Relaxed structures from a DFT study of AlN (P63mc); wurtzite structure, in shear on (11-22) along [11-2-3]

They can include metastable forms, forms that only their symmetry keeps from distorting, and reference structures, such as a clean host or a free molecule. Many lattices were held, and may come from another functional.

The crystal (AlN), relaxed in r2SCAN with its shear strain held at 1.4% and its other strains free:
{"group": "Cc", "cell": {"a": 3.124, "b": 5.375, "c": 4.945, "beta": 90.37}, "sites": [["Al", "4a", 0.0003, 0.3331, 0.4969], ["N", "4a", 0.4997, 0.1673, 0.3801]]}

The crystal (AlN), relaxed in r2SCAN with its shear strain held at 3.5% and its other strains free:
{"group": "Cc", "cell": {"a": 3.154, "b": 5.371, "c": 4.896, "beta": 90.83}, "sites": [["Al", "4a", 0.0007, 0.3328, 0.4954], ["N", "4a", 0.4993, 0.1682, 0.3816]]}

The crystal (AlN), relaxed in r2SCAN with its shear strain held at 7% and its other strains free:
{"group": "Cc", "cell": {"a": 3.206, "b": 5.368, "c": 4.807, "beta": 91.33}, "sites": [["Al", "4a", 0.001, 0.3323, 0.4926], ["N", "4a", 0.499, 0.1699, 0.3844]]}

The crystal (AlN), relaxed in r2SCAN with its shear strain held at 10.5% and its other strains free:
{"group": "Cc", "cell": {"a": 3.257, "b": 5.371, "c": 4.708, "beta": 91.54}, "sites": [["Al", "4a", 0.001, 0.3318, 0.4888], ["N", "4a", 0.499, 0.1715, 0.3882]]}

The crystal (AlN), relaxed in r2SCAN with its shear strain held at 17.5% and its other strains free:
{"group": "Cc", "cell": {"a": 3.319, "b": 5.48, "c": 4.413, "beta": 90.83}, "sites": [["Al", "4a", 0.0003, 0.3313, 0.4721], ["N", "4a", 0.4997, 0.1714, 0.4049]]}

The crystal (AlN), relaxed in r2SCAN with its shear strain held at 12.25% and its other strains free:
{"group": "Cc", "cell": {"a": 3.28, "b": 5.38, "c": 4.65, "beta": 91.5}, "sites": [["Al", "4a", 0.0008, 0.3315, 0.4862], ["N", "4a", 0.4992, 0.1721, 0.3908]]}

The crystal (AlN), relaxed in r2SCAN with its shear strain held at 15.75% and its other strains free:
{"group": "Cc", "cell": {"a": 3.319, "b": 5.417, "c": 4.516, "beta": 91.21}, "sites": [["Al", "4a", 0.0005, 0.3311, 0.4793], ["N", "4a", 0.4995, 0.1726, 0.3977]]}

The crystal (AlN), relaxed in r2SCAN with its shear strain held at 14% and its other strains free:
{"group": "Cc", "cell": {"a": 3.302, "b": 5.392, "c": 4.588, "beta": 91.39}, "sites": [["Al", "4a", 0.0007, 0.3312, 0.4832], ["N", "4a", 0.4993, 0.1725, 0.3938]]}

The crystal (AlN), relaxed in PBEsol with its shear strain held at 1.4% and its other strains free:
{"group": "Cc", "cell": {"a": 3.134, "b": 5.391, "c": 4.953, "beta": 90.37}, "sites": [["Al", "4a", 0.0004, 0.3331, 0.4966], ["N", "4a", 0.4996, 0.1673, 0.3804]]}

The crystal (AlN), relaxed in PBEsol with its shear strain held at 3.5% and its other strains free:
{"group": "Cc", "cell": {"a": 3.163, "b": 5.388, "c": 4.904, "beta": 90.81}, "sites": [["Al", "4a", 0.0007, 0.3328, 0.4951], ["N", "4a", 0.4993, 0.1683, 0.3819]]}

The crystal (AlN), relaxed in PBEsol with its shear strain held at 7% and its other strains free:
{"group": "Cc", "cell": {"a": 3.215, "b": 5.386, "c": 4.814, "beta": 91.29}, "sites": [["Al", "4a", 0.001, 0.3323, 0.492], ["N", "4a", 0.499, 0.17, 0.385]]}

The crystal (AlN), relaxed in PBEsol with its shear strain held at 10.5% and its other strains free:
{"group": "Cc", "cell": {"a": 3.266, "b": 5.391, "c": 4.712, "beta": 91.46}, "sites": [["Al", "4a", 0.001, 0.3317, 0.488], ["N", "4a", 0.499, 0.1716, 0.389]]}

The crystal (AlN), relaxed in PBEsol with its shear strain held at 17.5% and its other strains free:
{"group": "Cc", "cell": {"a": 3.315, "b": 5.534, "c": 4.392, "beta": 90.6}, "sites": [["Al", "4a", 0.0002, 0.3317, 0.4684], ["N", "4a", 0.4998, 0.1704, 0.4086]]}

The crystal (AlN), relaxed in PBEsol with its shear strain held at 12.25% and its other strains free:
{"group": "Cc", "cell": {"a": 3.288, "b": 5.402, "c": 4.652, "beta": 91.4}, "sites": [["Al", "4a", 0.0008, 0.3314, 0.4852], ["N", "4a", 0.4992, 0.1721, 0.3918]]}

The crystal (AlN), relaxed in PBEsol with its shear strain held at 15.75% and its other strains free:
{"group": "Cc", "cell": {"a": 3.324, "b": 5.447, "c": 4.512, "beta": 91.07}, "sites": [["Al", "4a", 0.0005, 0.3311, 0.4775], ["N", "4a", 0.4995, 0.1723, 0.3995]]}

The crystal (AlN), relaxed in PBEsol with its shear strain held at 14.87% and its other strains free:
{"group": "Cc", "cell": {"a": 3.318, "b": 5.429, "c": 4.553, "beta": 91.19}, "sites": [["Al", "4a", 0.0006, 0.331, 0.48], ["N", "4a", 0.4994, 0.1725, 0.397]]}

The crystal (AlN), relaxed in PBEsol with its shear strain held at 14% and its other strains free:
{"group": "Cc", "cell": {"a": 3.309, "b": 5.417, "c": 4.589, "beta": 91.28}, "sites": [["Al", "4a", 0.0007, 0.3312, 0.482], ["N", "4a", 0.4993, 0.1725, 0.395]]}

The crystal (AlN), relaxed in RPBE with its shear strain held at 1.4% and its other strains free:
{"group": "Cc", "cell": {"a": 3.165, "b": 5.446, "c": 5.014, "beta": 90.38}, "sites": [["Al", "4a", 0.0003, 0.3332, 0.497], ["N", "4a", 0.4997, 0.1673, 0.38]]}

The crystal (AlN), relaxed in RPBE with its shear strain held at 3.5% and its other strains free:
{"group": "Cc", "cell": {"a": 3.196, "b": 5.442, "c": 4.964, "beta": 90.84}, "sites": [["Al", "4a", 0.0007, 0.3329, 0.4956], ["N", "4a", 0.4993, 0.1683, 0.3814]]}

The crystal (AlN), relaxed in RPBE with its shear strain held at 7% and its other strains free:
{"group": "Cc", "cell": {"a": 3.248, "b": 5.439, "c": 4.876, "beta": 91.36}, "sites": [["Al", "4a", 0.001, 0.3324, 0.4928], ["N", "4a", 0.499, 0.1699, 0.3842]]}

The crystal (AlN), relaxed in RPBE with its shear strain held at 10.5% and its other strains free:
{"group": "Cc", "cell": {"a": 3.301, "b": 5.441, "c": 4.777, "beta": 91.58}, "sites": [["Al", "4a", 0.001, 0.332, 0.4892], ["N", "4a", 0.499, 0.1716, 0.3878]]}

The crystal (AlN), relaxed in RPBE with its shear strain held at 17.5% and its other strains free:
{"group": "Cc", "cell": {"a": 3.381, "b": 5.511, "c": 4.513, "beta": 91.09}, "sites": [["Al", "4a", 0.0004, 0.3312, 0.4757], ["N", "4a", 0.4996, 0.1729, 0.4013]]}

The crystal (AlN), relaxed in RPBE with its shear strain held at 12.25% and its other strains free:
{"group": "Cc", "cell": {"a": 3.326, "b": 5.447, "c": 4.721, "beta": 91.57}, "sites": [["Al", "4a", 0.0009, 0.3317, 0.4869], ["N", "4a", 0.4991, 0.1723, 0.3901]]}

The crystal (AlN), relaxed in RPBE with its shear strain held at 15.75% and its other strains free:
{"group": "Cc", "cell": {"a": 3.369, "b": 5.474, "c": 4.595, "beta": 91.35}, "sites": [["Al", "4a", 0.0006, 0.3312, 0.4807], ["N", "4a", 0.4994, 0.1732, 0.3963]]}

The crystal (AlN), relaxed in RPBE with its shear strain held at 14% and its other strains free:
{"group": "Cc", "cell": {"a": 3.349, "b": 5.456, "c": 4.662, "beta": 91.5}, "sites": [["Al", "4a", 0.0007, 0.3315, 0.4842], ["N", "4a", 0.4993, 0.1729, 0.3928]]}

The crystal (AlN), relaxed in RPBE with its shear strain held at 14.74% and its other strains free:
{"group": "Cc", "cell": {"a": 3.358, "b": 5.463, "c": 4.634, "beta": 91.44}, "sites": [["Al", "4a", 0.0007, 0.3314, 0.4828], ["N", "4a", 0.4993, 0.173, 0.3942]]}
